Relaxed surfaces of Pd2S3 (Pmmn)

Miller indices refer to the conventional cell with roughly a = 5.8 Å, b = 5.9 Å, c = 6.8 Å. A slab's termination, or an adsorbate's site, needn't be the most stable one. Unless it was free, the lattice is the bulk crystal's, which may come from another functional.

A (001) slab (8 Pd and 12 S atoms), relaxed in r2SCAN+rVV10:
20
Lattice="5.7909 0 0 0 5.7133 0 0 0 24.2861" pbc="T T F"
S 0.409 4.285 7.141
S 2.487 4.285 7.141
S 4.343 1.428 7.642
Pd 2.897 0.001 8.935
Pd 5.789 0.001 8.935
Pd 2.897 2.856 8.935
Pd 5.789 2.856 8.935
S 1.448 4.285 10.219
S 3.302 1.428 10.732
S 5.385 1.428 10.732
S 0.406 4.285 13.554
S 2.489 4.285 13.554
S 4.343 1.428 14.067
Pd 0.001 2.858 15.351
Pd 2.894 2.858 15.351
Pd 0.001 5.712 15.351
Pd 2.894 5.712 15.351
S 1.448 4.285 16.644
S 3.304 1.428 17.145
S 5.382 1.428 17.145
